Relaxed structures from a DFT study of O on C's site next to interstitial H in SiC (P63mc)

They can include metastable forms and reference structures, such as a clean host or a free molecule. Learned potentials proposed many of the starting structures, and made any amorphous part.

A periodic cell (C79HOSi80, charge -1), relaxed in DD-r2SCAN (15.1% exact exchange):
161
Lattice="-6.1389 10.6329 0 7.6736 -2.6582 -10.0476 -12.2778 -5.3164 0" pbc="T T T"
Si -4.603 -7.97 -10.045
Si 0.001 -5.318 -10.043
Si -7.65 -2.668 -10.023
Si -1.527 -2.66 -10.046
Si 1.539 -2.656 -10.041
Si 4.612 -2.65 -10.043
Si -9.206 -0.003 -10.043
Si -6.126 -0.014 -10.032
Si -3.085 -0.03 -10.041
Si -0.008 -0.005 -10.042
Si 3.071 0.005 -10.045
Si -4.604 2.649 -10.042
Si -1.539 2.648 -10.041
Si 1.54 2.656 -10.043
Si -3.067 5.316 -10.042
Si 0.001 5.315 -10.044
O -4.066 -2.853 -8.721
C -3.034 -5.377 -8.205
C -6.149 -5.248 -8.186
C -1.526 -2.688 -8.157
C 1.541 -2.659 -8.16
C -7.672 -2.65 -8.154
C 4.607 -2.641 -8.163
C -9.229 0.008 -8.163
C -6.181 0.021 -8.16
C -0.024 -0.013 -8.16
C 3.06 0.007 -8.164
C -4.61 2.646 -8.16
C -1.558 2.629 -8.16
C -10.754 2.675 -8.165
C -7.675 2.65 -8.165
C 1.525 2.654 -8.163
C -6.129 5.308 -8.16
C -3.069 5.317 -8.16
C -0.013 5.312 -8.164
C -3.152 -0.1 -8.147
Si -4.617 -6.149 -7.552
Si -3.11 -3.632 -7.571
Si 0.001 -3.546 -7.534
Si -7.695 -0.886 -7.539
Si -1.571 -0.925 -7.532
Si 1.526 -0.885 -7.536
Si 4.619 -0.847 -7.549
Si -3.104 1.71 -7.538
Si -9.221 1.785 -7.542
Si -6.151 1.768 -7.532
Si -0.011 1.76 -7.54
Si 3.082 1.779 -7.539
Si -7.665 4.414 -7.545
Si -4.601 4.423 -7.534
Si -1.546 4.416 -7.539
Si 1.523 4.429 -7.542
Si -3.063 7.097 -7.535
Si -0.003 7.097 -7.544
Si -6.027 -3.407 -7.406
Si -4.786 -0.997 -7.42
H -4.598 -4.057 -7.062
C -7.672 -6.195 -5.651
C -10.746 -0.883 -5.655
C -12.278 1.781 -5.655
C -9.215 1.786 -5.653
C -3.08 1.769 -5.651
C -0.005 1.773 -5.652
C -1.539 4.43 -5.652
C -10.75 4.461 -5.659
C -9.213 -3.54 -5.649
C -3.055 -3.496 -5.643
C -7.677 -0.878 -5.645
C -1.542 -0.877 -5.638
C 1.533 -0.883 -5.645
C -4.619 -0.844 -5.552
C -6.153 1.784 -5.64
C -7.679 4.443 -5.649
C -4.605 4.432 -5.642
C -6.134 7.093 -5.64
C -3.067 7.092 -5.645
C -6.179 -3.525 -5.538
Si -6.148 -5.3 -5.008
Si -7.693 -2.644 -4.994
Si -4.615 -2.636 -4.989
Si -1.528 -2.643 -5.015
Si -9.206 0.008 -5.043
Si -6.154 0.019 -4.993
Si -3.074 0.011 -5.002
Si -0.005 0.002 -5.029
Si 3.073 0.005 -5.031
Si -13.81 2.667 -5.032
Si -10.746 2.688 -5.049
Si -7.683 2.672 -5.025
Si -4.611 2.658 -5.025
Si -1.546 2.654 -5.043
Si 1.535 2.657 -5.042
Si -9.213 5.348 -5.035
Si -6.141 5.322 -5.024
Si -3.069 5.32 -5.027
Si -0.001 5.322 -5.042
Si -4.602 7.978 -5.024
C -10.733 -2.667 -3.165
C -12.268 -0.002 -3.161
C -9.195 0.001 -3.169
C -10.743 2.68 -3.173
C -1.545 2.652 -3.167
C -9.201 -5.321 -3.145
C -4.598 -2.654 -3.106
C -7.684 -2.649 -3.116
C -6.147 0.008 -3.116
C -3.062 0.005 -3.12
C 0.002 0 -3.144
C -13.807 2.655 -3.142
C -7.679 2.664 -3.138
C -4.607 2.659 -3.14
C -12.277 5.312 -3.122
C -9.208 5.327 -3.141
C -6.137 5.319 -3.137
C -3.064 5.319 -3.141
C -7.666 7.98 -3.128
C -4.6 7.975 -3.138
Si -12.276 -1.8 -2.567
Si -10.711 0.908 -2.58
Si -10.737 -4.438 -2.522
Si -7.672 -4.429 -2.505
Si -9.212 -1.765 -2.513
Si -6.14 -1.768 -2.496
Si -3.064 -1.768 -2.495
Si -13.802 0.883 -2.517
Si -7.676 0.891 -2.504
Si -4.602 0.888 -2.502
Si -1.53 0.889 -2.507
Si -15.341 3.54 -2.51
Si -12.274 3.543 -2.508
Si -6.141 3.546 -2.508
Si -3.069 3.545 -2.516
Si -9.213 3.552 -2.512
Si -10.742 6.205 -2.499
Si -7.672 6.207 -2.507
Si -4.598 6.203 -2.506
Si -6.134 8.863 -2.506
C -12.267 -1.823 -0.71
C -10.681 0.91 -0.736
C -10.732 -4.451 -0.639
C -9.206 -1.772 -0.628
C -6.137 -1.772 -0.61
C -13.762 0.86 -0.605
C -7.666 0.885 -0.619
C -4.599 0.889 -0.615
C -1.528 0.894 -0.621
C -15.336 3.528 -0.621
C -12.276 3.535 -0.619
C -9.22 3.538 -0.614
C -6.142 3.543 -0.619
C -3.069 3.547 -0.631
C -13.81 6.198 -0.617
C -10.742 6.199 -0.611
C -7.673 6.199 -0.617
C -4.588 6.199 -0.617
C -9.204 8.864 -0.61
C -6.136 8.861 -0.618
Si -12.164 -0.048 -0.226
Si -10.732 -2.68 -0.025
Si -13.81 -2.641 -0.003
Si -15.341 5.303 0.001

A periodic cell (C79HOSi80, charge +3), relaxed in r2SCAN:
161
Lattice="-6.1558 10.6621 0 7.6947 -2.6655 -10.0771 -12.3115 -5.3311 0" pbc="T T T"
Si 0.005 0.001 -10.074
Si -4.617 2.669 -10.075
Si -1.536 2.666 -10.072
Si 1.541 2.663 -10.073
Si -3.078 5.332 -10.073
Si -0.001 5.33 -10.074
C -6.151 -5.325 -8.164
C -3.072 -5.316 -8.191
C -7.69 -2.662 -8.169
C -4.62 -2.652 -8.186
C -1.519 -2.651 -8.208
C 1.542 -2.664 -8.189
C 4.619 -2.662 -8.188
C -9.234 0.002 -8.188
C -6.159 0.009 -8.191
C -3.081 0.002 -8.188
C 0.002 0.002 -8.186
C 3.079 0.001 -8.186
C -10.771 2.668 -8.188
C -7.696 2.673 -8.189
C -4.616 2.669 -8.19
C -1.538 2.667 -8.188
C 1.543 2.666 -8.184
C -6.154 5.332 -8.19
C -3.076 5.334 -8.189
C 0 5.334 -8.188
Si -6.156 -3.547 -7.713
Si -3.046 -3.519 -7.672
Si -4.603 -6.23 -7.578
Si 0.012 -3.557 -7.57
Si -7.696 -0.87 -7.568
Si -4.623 -0.861 -7.572
Si -1.536 -0.877 -7.569
Si 1.536 -0.89 -7.559
Si 4.605 -0.893 -7.567
Si -9.23 1.778 -7.563
Si -6.155 1.789 -7.562
Si -3.077 1.784 -7.56
Si -0.001 1.778 -7.56
Si 3.068 1.77 -7.566
Si -7.687 4.445 -7.566
Si -4.612 4.444 -7.559
Si -1.539 4.444 -7.558
Si 1.536 4.444 -7.56
Si -3.078 7.108 -7.561
Si -0.002 7.106 -7.561
H -3.866 -4.344 -6.065
C -7.688 -6.197 -5.667
C -9.214 -3.562 -5.668
C -3.176 -3.556 -5.698
C -10.775 -0.891 -5.664
C -7.684 -0.894 -5.668
C -4.645 -0.881 -5.671
C -1.559 -0.915 -5.669
C 1.538 -0.891 -5.663
C -12.315 1.778 -5.664
C -9.231 1.778 -5.665
C -6.155 1.781 -5.665
C -3.08 1.77 -5.665
C -0.001 1.766 -5.665
C -7.681 4.438 -5.661
C -4.613 4.442 -5.664
C -1.541 4.44 -5.664
C -10.762 4.462 -5.657
C -6.165 7.096 -5.672
C -3.081 7.113 -5.665
O -6.132 -3.522 -5.639
Si -6.16 -5.457 -4.983
Si -1.489 -2.664 -5.028
Si -7.802 -2.601 -4.996
Si -4.603 -2.563 -4.981
Si -9.251 0.003 -5.034
Si -6.166 0.026 -5.025
Si -3.073 0.009 -5.031
Si -0.001 -0.007 -5.036
Si 3.066 -0.006 -5.026
Si -10.777 2.633 -5.03
Si -7.687 2.651 -5.03
Si -4.612 2.668 -5.035
Si -1.539 2.665 -5.038
Si 1.524 2.668 -5.036
Si -6.136 5.324 -5.029
Si -3.074 5.329 -5.038
Si -0.006 5.325 -5.039
Si -4.614 7.997 -5.035
Si -1.542 7.982 -5.033
Si -9.179 5.208 -4.937
C -10.774 -2.67 -3.152
C -7.683 -2.673 -3.161
C -4.64 -2.671 -3.155
C -12.314 -0.001 -3.151
C -9.233 -0.001 -3.151
C -3.082 -0.003 -3.15
C -0.007 -0.006 -3.151
C -13.853 2.668 -3.151
C -1.541 2.662 -3.15
C -12.312 5.346 -3.155
C -7.712 7.98 -3.163
C -4.622 7.992 -3.15
C -9.238 -5.334 -3.149
C -6.157 0.003 -3.149
C -10.773 2.665 -3.148
C -7.694 2.665 -3.147
C -4.616 2.665 -3.149
C -9.229 5.324 -3.113
C -6.153 5.328 -3.146
C -3.078 5.33 -3.15
Si -10.78 -4.447 -2.519
Si -7.712 -4.449 -2.511
Si -12.316 -1.779 -2.526
Si -9.248 -1.773 -2.519
Si -6.165 -1.758 -2.503
Si -3.073 -1.768 -2.513
Si -13.854 0.886 -2.525
Si -10.777 0.883 -2.52
Si -7.694 0.891 -2.515
Si -4.616 0.895 -2.514
Si -1.539 0.89 -2.518
Si -15.396 3.55 -2.516
Si -12.315 3.536 -2.511
Si -9.23 3.53 -2.493
Si -6.151 3.551 -2.512
Si -3.077 3.553 -2.522
Si -10.771 6.215 -2.501
Si -7.677 6.213 -2.498
Si -4.612 6.216 -2.516
Si -6.155 8.883 -2.519
C -10.774 -4.444 -0.626
C -12.31 -1.776 -0.626
C -9.228 -1.779 -0.631
C -6.156 -1.777 -0.624
C -13.853 0.894 -0.627
C -10.771 0.891 -0.624
C -7.689 0.892 -0.627
C -4.616 0.889 -0.623
C -1.539 0.889 -0.619
C -15.393 3.556 -0.625
C -12.311 3.559 -0.626
C -9.233 3.552 -0.614
C -6.154 3.554 -0.62
C -3.076 3.555 -0.621
C -13.85 6.22 -0.628
C -10.772 6.221 -0.625
C -7.691 6.219 -0.617
C -4.615 6.219 -0.617
C -9.236 8.882 -0.629
C -6.161 8.882 -0.627
Si -10.77 -2.67 -0.019
Si -7.692 -2.667 -0.001
Si -12.316 0.007 -0.038
Si -9.222 0.005 -0.024
Si -6.153 0.003 0
Si -3.081 0 -0.002
Si -0.001 -0.003 -0.006
Si -13.856 2.673 -0.007
Si -10.773 2.669 0
Si -4.619 2.664 -0.003
Si -1.539 2.665 -0.022
Si -15.391 5.331 -0.003
Si -3.079 5.333 -0.022
Si -4.619 7.998 -0.003

A periodic cell (C79HOSi80, charge +1), relaxed in r2SCAN:
161
Lattice="-6.1558 10.6621 0 7.6947 -2.6655 -10.0771 -12.3115 -5.3311 0" pbc="T T T"
Si -6.155 -0.001 -10.074
Si -3.073 0 -10.074
Si 0.013 -0.003 -10.063
Si -7.699 2.664 -10.072
Si -4.62 2.667 -10.071
Si -1.535 2.665 -10.068
Si 1.525 7.992 -10.068
C -6.152 -5.327 -8.191
C -3.082 -5.33 -8.196
C -7.697 -2.663 -8.19
C -4.62 -2.665 -8.19
C -1.539 -2.665 -8.192
C 1.537 -2.67 -8.188
C 4.604 -2.675 -8.195
C -9.241 0.006 -8.183
C -6.163 -0.001 -8.186
C -3.081 -0.008 -8.188
C 0.007 -0.008 -8.18
C 3.083 -0.007 -8.19
C -1.546 2.649 -8.186
C -7.716 2.664 -8.178
C -4.627 2.662 -8.183
C 1.539 2.654 -8.191
C -6.16 5.33 -8.189
C -3.084 5.324 -8.188
C -0.011 5.283 -8.227
C -10.821 2.649 -8.135
Si -0.062 7.031 -7.662
Si -0.004 -3.555 -7.558
Si -6.159 -3.547 -7.559
Si -3.078 -3.547 -7.559
Si -7.702 -0.886 -7.556
Si -4.623 -0.89 -7.557
Si -1.539 -0.89 -7.556
Si 1.543 -0.895 -7.555
Si 4.623 -0.889 -7.575
Si -6.171 1.776 -7.556
Si -3.09 1.764 -7.558
Si -0.002 1.767 -7.557
Si 3.081 1.771 -7.563
Si -7.699 4.447 -7.558
Si -4.627 4.438 -7.557
Si -1.562 4.41 -7.57
Si 1.54 4.427 -7.581
Si -3.093 7.098 -7.559
Si -4.616 -6.205 -7.549
Si -9.26 1.78 -7.542
O -0.382 6.714 -5.968
C -7.668 -6.233 -5.682
C -9.232 -3.556 -5.667
C -6.164 -3.536 -5.664
C -3.062 -3.511 -5.663
C -10.795 -0.878 -5.684
C -7.72 -0.871 -5.661
C -4.631 -0.885 -5.662
C -1.535 -0.878 -5.662
C 1.547 -0.893 -5.66
C -6.18 1.78 -5.66
C -3.101 1.756 -5.665
C -0.003 1.771 -5.663
C -4.624 4.439 -5.664
C -1.585 4.373 -5.67
C -7.691 4.457 -5.661
C -10.713 4.558 -5.664
C -6.152 7.112 -5.662
C -3.073 7.103 -5.658
C -9.3 1.806 -5.638
Si -0.063 5.21 -5.088
Si -6.142 -5.302 -5.038
Si -7.702 -2.653 -5.038
Si -4.618 -2.654 -5.038
Si -1.525 -2.645 -5.037
Si -9.259 0.014 -5.028
Si -6.169 0.003 -5.036
Si -3.087 -0.009 -5.039
Si 0.006 -0.002 -5.038
Si 3.082 -0.005 -5.04
Si -1.564 2.619 -5.038
Si -7.699 2.686 -5.024
Si -4.628 2.661 -5.038
Si 1.535 2.654 -5.042
Si -6.149 5.336 -5.037
Si -3.092 5.315 -5.036
Si -9.189 5.399 -5.033
Si -4.616 7.996 -5.034
Si -1.554 8.008 -5.033
H -12.123 2.855 -4.872
Si -10.628 2.895 -4.877
C -9.227 -5.333 -3.151
C -10.77 -2.663 -3.155
C -7.695 -2.664 -3.15
C -4.616 -2.664 -3.15
C -12.31 0.04 -3.213
C -13.829 2.652 -3.159
C -4.612 2.662 -3.151
C -1.538 2.661 -3.152
C -12.305 5.331 -3.15
C -3.077 5.326 -3.151
C -9.234 0.004 -3.149
C -6.158 0 -3.149
C -3.076 -0.001 -3.149
C 0.005 0.001 -3.149
C -7.681 2.673 -3.139
C -9.215 5.346 -3.141
C -6.147 5.333 -3.149
C -7.685 8.003 -3.147
C -4.61 7.996 -3.147
C -10.701 2.706 -3.045
Si -10.773 -4.444 -2.516
Si -7.691 -4.441 -2.516
Si -12.309 -1.772 -2.54
Si -9.23 -1.776 -2.519
Si -6.154 -1.777 -2.519
Si -3.075 -1.778 -2.523
Si -13.855 0.884 -2.523
Si -10.755 0.903 -2.52
Si -7.689 0.892 -2.515
Si -4.616 0.886 -2.521
Si -1.535 0.884 -2.518
Si -3.076 3.549 -2.519
Si -15.386 3.553 -2.521
Si -12.293 3.563 -2.496
Si -9.179 3.583 -2.458
Si -6.141 3.555 -2.515
Si -10.763 6.224 -2.514
Si -7.68 6.227 -2.518
Si -4.613 6.219 -2.516
Si -6.148 8.89 -2.517
C -10.781 -4.445 -0.612
C -12.31 -1.767 -0.643
C -9.233 -1.777 -0.627
C -6.156 -1.779 -0.624
C -13.846 0.888 -0.631
C -10.775 0.888 -0.629
C -7.694 0.889 -0.622
C -4.618 0.886 -0.626
C -1.541 0.888 -0.621
C -15.385 3.553 -0.626
C -12.312 3.557 -0.612
C -9.212 3.56 -0.586
C -6.147 3.55 -0.622
C -3.075 3.553 -0.625
C -13.854 6.219 -0.621
C -10.771 6.215 -0.619
C -7.689 6.208 -0.631
C -4.614 6.221 -0.622
C -9.233 8.879 -0.629
C -6.155 8.885 -0.62
Si -10.773 -2.66 -0.006
Si -7.696 -2.666 -0.001
Si -12.311 0.003 -0.001
Si -9.233 0 -0.002
Si -6.157 -0.004 -0.001
Si -3.085 -0.004 -0.017
Si -16.926 2.667 -0.001
Si -4.613 2.662 -0.002
Si -1.536 2.67 -0.008
Si -6.151 5.324 -0.003
Si -3.076 5.331 -0.002
Si -10.775 7.993 -0.003
Si -7.695 7.976 -0.031

A periodic cell (C79HOSi80, charge -1), relaxed in r2SCAN:
161
Lattice="-6.1558 10.6621 0 7.6947 -2.6655 -10.0771 -12.3115 -5.3311 0" pbc="T T T"
Si -4.615 -7.993 -10.074
Si 0.001 -5.333 -10.073
Si -7.672 -2.676 -10.053
Si -1.532 -2.667 -10.075
Si 1.544 -2.663 -10.071
Si 4.625 -2.658 -10.072
Si -9.231 -0.003 -10.073
Si -6.142 -0.014 -10.062
Si -3.093 -0.03 -10.071
Si -0.007 -0.005 -10.072
Si 3.08 0.004 -10.074
Si -4.616 2.657 -10.071
Si -1.543 2.656 -10.07
Si 1.545 2.663 -10.073
Si -3.076 5.331 -10.071
Si 0.001 5.33 -10.073
O -4.086 -2.851 -8.74
C -3.043 -5.39 -8.23
C -6.167 -5.266 -8.21
C -7.694 -2.658 -8.179
C -1.531 -2.695 -8.181
C 1.544 -2.666 -8.184
C 4.62 -2.65 -8.187
C -3.158 -0.096 -8.171
C -9.254 0.008 -8.187
C -6.196 0.02 -8.185
C -0.023 -0.013 -8.185
C 3.068 0.006 -8.188
C -1.562 2.637 -8.185
C -10.783 2.682 -8.189
C -7.696 2.657 -8.19
C -4.623 2.654 -8.184
C 1.53 2.661 -8.187
C -6.147 5.323 -8.185
C -3.078 5.331 -8.185
C -0.012 5.327 -8.188
Si -4.629 -6.167 -7.573
Si -3.119 -3.642 -7.591
Si 0 -3.556 -7.556
Si -7.715 -0.889 -7.561
Si -1.575 -0.927 -7.554
Si 1.531 -0.887 -7.558
Si 4.631 -0.851 -7.572
Si -3.112 1.717 -7.56
Si -9.246 1.789 -7.565
Si -6.167 1.773 -7.555
Si -0.011 1.765 -7.562
Si 3.09 1.784 -7.561
Si -7.687 4.427 -7.567
Si -4.614 4.435 -7.556
Si -1.55 4.428 -7.561
Si 1.528 4.441 -7.564
Si -3.072 7.116 -7.558
Si -0.003 7.117 -7.566
Si -6.049 -3.424 -7.428
Si -4.793 -0.994 -7.443
H -4.611 -4.071 -7.085
C -7.694 -6.212 -5.668
C -9.238 -3.55 -5.665
C -3.064 -3.506 -5.659
C -10.775 -0.885 -5.672
C -7.697 -0.88 -5.662
C -1.547 -0.879 -5.655
C 1.537 -0.885 -5.662
C -12.312 1.786 -5.672
C -9.24 1.791 -5.67
C -6.169 1.789 -5.657
C -3.088 1.775 -5.668
C -0.005 1.778 -5.669
C -4.618 4.445 -5.659
C -1.543 4.443 -5.669
C -10.78 4.472 -5.675
C -7.7 4.455 -5.666
C -6.152 7.113 -5.657
C -3.076 7.112 -5.662
C -6.197 -3.536 -5.555
C -4.631 -0.846 -5.569
Si -9.231 0.008 -5.058
Si -10.775 2.695 -5.063
Si -1.55 2.661 -5.057
Si 1.539 2.664 -5.056
Si -0.001 5.337 -5.057
Si -6.165 -5.316 -5.022
Si -7.715 -2.652 -5.009
Si -1.532 -2.65 -5.03
Si -4.628 -2.643 -5.003
Si -6.17 0.02 -5.008
Si -3.082 0.012 -5.016
Si -0.005 0.002 -5.043
Si 3.081 0.005 -5.045
Si -13.848 2.674 -5.046
Si -7.704 2.68 -5.039
Si -4.623 2.665 -5.04
Si -6.158 5.337 -5.038
Si -3.077 5.334 -5.041
Si -9.239 5.362 -5.049
Si -4.615 8 -5.039
C -9.226 -5.336 -3.154
C -10.763 -2.674 -3.174
C -12.302 -0.002 -3.17
C -9.22 0.001 -3.178
C 0.002 0 -3.153
C -13.845 2.663 -3.151
C -10.772 2.687 -3.182
C -1.549 2.659 -3.176
C -9.233 5.342 -3.15
C -3.072 5.333 -3.15
C -7.705 -2.657 -3.125
C -4.611 -2.661 -3.116
C -6.164 0.008 -3.126
C -3.071 0.005 -3.129
C -7.7 2.672 -3.147
C -4.619 2.666 -3.149
C -12.31 5.326 -3.131
C -6.153 5.333 -3.146
C -7.688 8.002 -3.137
C -4.613 7.997 -3.148
Si -12.31 -1.805 -2.574
Si -10.741 0.911 -2.587
Si -10.766 -4.451 -2.53
Si -7.693 -4.441 -2.512
Si -9.237 -1.77 -2.52
Si -6.157 -1.773 -2.504
Si -3.072 -1.773 -2.502
Si -13.84 0.886 -2.525
Si -7.696 0.893 -2.512
Si -4.615 0.89 -2.51
Si -1.534 0.891 -2.514
Si -15.383 3.55 -2.518
Si -12.308 3.553 -2.515
Si -9.238 3.561 -2.52
Si -6.158 3.555 -2.516
Si -3.077 3.554 -2.523
Si -10.772 6.222 -2.506
Si -7.693 6.224 -2.514
Si -4.611 6.22 -2.513
Si -6.151 8.887 -2.513
C -12.301 -1.827 -0.71
C -10.711 0.912 -0.738
C -10.762 -4.463 -0.64
C -9.231 -1.777 -0.63
C -6.153 -1.777 -0.612
C -13.801 0.863 -0.608
C -7.687 0.887 -0.62
C -4.612 0.891 -0.617
C -1.532 0.896 -0.623
C -15.379 3.537 -0.623
C -12.31 3.545 -0.621
C -9.245 3.548 -0.617
C -6.159 3.552 -0.621
C -3.077 3.557 -0.633
C -13.847 6.215 -0.619
C -10.772 6.216 -0.613
C -7.694 6.216 -0.619
C -4.6 6.216 -0.619
C -9.229 8.889 -0.612
C -6.153 8.885 -0.62
Si -12.199 -0.047 -0.227
Si -10.761 -2.687 -0.025
Si -13.848 -2.649 -0.002
Si -15.384 5.318 0.001
